Relaxed structures: Si0.875Ge0.125/Si0.71875Ge0.28125 on Si0.25Ge0.75(110)

Each layer is strained to the substrate's lattice, and an alloy is one quasirandom cell.

Bulk Si0.875Ge0.125, strained in its (110) plane (4 Ge and 28 Si atoms), relaxed in r2SCAN+rVV10:
32
Lattice="7.9139 0 0 0 11.192 0 0 0 7.6312" pbc="T T T"
Si 1.981 4.193 0.961
Si 5.932 4.204 0.957
Si 0 5.553 0.982
Si 3.956 5.573 0.959
Si 1.983 9.805 0.959
Si 5.932 9.831 0.982
Si 0 11.18 0.957
Si 3.958 11.186 0.962
Si 1.981 2.76 2.838
Si 1.979 8.362 2.839
Si 3.961 1.417 2.854
Si 7.91 1.414 2.854
Si 5.932 2.789 2.857
Si 3.963 7.007 2.854
Si 7.907 7.004 2.854
Si 5.935 8.39 2.857
Si 7.892 5.58 4.742
Si 5.932 9.831 4.741
Si 3.98 0.021 4.762
Si 7.892 0.015 4.766
Ge 1.981 4.199 4.761
Si 5.932 4.204 4.766
Si 3.978 5.6 4.765
Ge 1.983 9.812 4.765
Si 3.964 1.41 6.685
Si 7.907 1.41 6.685
Si 1.978 2.766 6.7
Si 5.935 2.793 6.682
Ge 0.02 6.987 6.685
Si 3.939 6.985 6.685
Si 2.005 8.383 6.701
Ge 5.908 8.409 6.682

A superlattice of the two layers (26 Ge and 102 Si atoms), relaxed in r2SCAN:
128
Lattice="7.9139 0 0 0 11.192 0 0 0 30.6543" pbc="T T T"
Si 1.983 4.195 0.945
Si 5.93 4.215 0.98
Si 0.001 5.553 0.992
Si 3.955 5.574 0.968
Si 1.985 9.818 0.983
Si 5.929 9.83 0.967
Si 0.002 11.18 0.962
Si 3.955 11.187 0.963
Si 3.962 1.423 2.85
Si 1.981 2.762 2.825
Si 1.978 8.362 2.844
Si 7.908 1.417 2.855
Si 5.933 2.792 2.866
Si 3.964 7.013 2.855
Si 7.907 7.008 2.858
Si 5.936 8.395 2.85
Si 7.892 5.582 4.742
Si 5.932 9.836 4.737
Si 3.98 0.026 4.758
Si 7.892 0.019 4.767
Ge 1.981 4.201 4.754
Si 5.932 4.207 4.771
Si 3.979 5.604 4.763
Ge 1.984 9.816 4.765
Si 3.964 1.413 6.684
Si 7.907 1.413 6.686
Si 1.979 2.769 6.698
Si 5.935 2.795 6.685
Ge 0.021 6.99 6.684
Si 3.938 6.987 6.683
Si 2.006 8.387 6.7
Ge 5.908 8.412 6.679
Si 1.981 4.195 8.593
Si 5.932 4.205 8.589
Si 0 5.554 8.61
Si 3.957 5.575 8.588
Si 1.984 9.809 8.588
Si 5.932 9.834 8.613
Si 0 11.183 8.59
Si 3.958 11.19 8.594
Si 3.961 1.42 10.487
Si 7.911 1.417 10.487
Si 1.982 2.764 10.474
Si 5.932 2.791 10.488
Si 3.963 7.01 10.481
Si 7.908 7.009 10.477
Si 1.979 8.364 10.464
Si 5.935 8.394 10.488
Si 3.98 0.025 12.395
Si 7.893 0.018 12.398
Ge 1.982 4.203 12.401
Si 5.932 4.21 12.393
Si 3.98 5.605 12.391
Si 7.891 5.583 12.36
Ge 1.986 9.815 12.389
Si 5.931 9.836 12.374
Si 3.97 1.415 14.318
Si 7.902 1.42 14.312
Si 1.981 2.763 14.342
Si 5.934 2.799 14.306
Ge 0.017 7.004 14.285
Si 3.943 6.985 14.312
Si 2.008 8.375 14.31
Ge 5.906 8.422 14.321
Si 3.982 0.023 16.24
Si 7.89 0.028 16.228
Si 2.007 4.17 16.246
Si 5.907 4.182 16.23
Si 3.955 5.558 16.204
Ge 1.981 9.826 16.231
Ge 0.003 5.558 16.255
Si 5.934 9.843 16.265
Si 7.912 1.443 18.127
Si 5.919 2.782 18.139
Si 0 7.043 18.149
Ge 3.957 6.995 18.146
Si 3.959 1.409 18.155
Si 1.995 2.776 18.157
Si 1.965 8.392 18.162
Si 5.949 8.411 18.151
Si 5.908 4.185 20.038
Ge 0 5.551 20.032
Si 2.008 9.807 20.041
Si 2.005 4.164 20.075
Si 3.957 5.552 20.085
Si 5.906 9.814 20.051
Ge 0.004 11.19 20.064
Si 3.954 11.189 20.059
Si 0.021 1.411 22.015
Si 3.936 1.377 21.995
Si 1.986 2.773 22.004
Ge 5.927 2.78 21.994
Si 3.961 6.944 21.999
Ge 7.909 6.995 21.994
Ge 2.017 8.385 21.976
Ge 5.895 8.408 22.003
Si 3.979 0.02 23.936
Si 7.891 0.026 23.926
Si 2.009 4.171 23.925
Si 5.905 4.192 23.948
Si 3.954 5.557 23.912
Si 5.931 9.839 23.947
Ge 0.004 5.558 23.963
Ge 1.981 9.834 23.954
Si 3.96 1.411 25.845
Si 7.909 1.442 25.822
Si 1.993 2.774 25.836
Si 5.919 2.783 25.844
Ge 3.957 6.997 25.848
Si 5.95 8.412 25.841
Si -0.001 7.042 25.857
Si 1.963 8.389 25.87
Si 5.909 4.182 27.744
Ge 0 5.55 27.743
Si 2.006 9.807 27.746
Si 5.907 9.813 27.741
Si 3.953 11.19 27.749
Si 2.004 4.162 27.756
Si 3.956 5.55 27.785
Ge 0.003 11.191 27.76
Si 0.026 1.403 29.716
Si 3.929 1.375 29.688
Si 1.984 2.779 29.687
Ge 5.928 2.775 29.7
Si 3.956 6.947 29.697
Ge -0.001 6.982 29.719
Ge 2.015 8.398 29.694
Ge 5.897 8.398 29.689
